Relaxed structures: I41/amd TiO2(112) on I4/mmm BaO2(001)

1 cell of TiO2(112) on 2 of BaO2(001), with [11-1] along [110]; the film is strained by +0.1% and −1.8% in the plane and +0.9% along its normal. The learned potential PET-MAD placed the film on the substrate, for up to three pairs of terminations. DFT then relaxed up to 6 Å on each side of the interface, with the rest of the substrate held and the rest of the film rigid, and the same atoms of each slab alone.

The strained slab of I41/amd TiO2(112) alone (32 O and 16 Ti atoms), relaxed in r2SCAN+rVV10:
48
Lattice="3.7904 3.7904 0 -3.7904 3.7904 0 0 0 32" pbc="T T F"
O -0.799 4.081 6.84
O 0.285 6.789 6.843
Ti -1.914 3.067 7.829
Ti -0.726 5.67 7.829
O -2.168 4.471 8.878
O 0.681 5.411 8.873
O -0.681 2.098 9.063
O 2.096 3.11 9.063
Ti 0.955 1.953 10.131
Ti 1.951 4.747 10.13
O -0.249 0.71 11.117
O 0.71 3.543 11.118
O -1.636 5.016 11.493
O 1.219 5.947 11.487
Ti -2.849 3.823 12.47
Ti 0.032 4.733 12.472
O -1.203 3.55 13.455
O -0.228 6.373 13.464
O 0.218 1.197 13.829
O 1.196 4.015 13.834
Ti -0.043 2.839 14.825
Ti 2.838 3.749 14.826
O -1.213 1.599 15.818
O 1.603 2.566 15.809
O -0.766 4.004 16.183
O 0.211 6.821 16.188
Ti -1.936 2.765 17.18
Ti -1.027 5.645 17.179
O -2.196 4.405 18.172
O 0.619 5.372 18.163
O -0.773 2.047 18.542
O 2.041 3.02 18.537
Ti 0.87 1.781 19.534
Ti 1.779 4.661 19.533
O -0.339 0.594 20.508
O 0.596 3.451 20.512
O -1.727 4.899 20.881
O 1.107 5.853 20.879
Ti -2.917 3.649 21.866
Ti -0.142 4.665 21.867
O -1.29 3.494 22.92
O -0.298 6.292 22.919
O 0.208 1.119 23.137
O 1.117 4 23.14
Ti -0.046 2.541 24.162
Ti 2.542 3.745 24.163
O -1.174 1.545 25.16
O 1.546 2.616 25.159
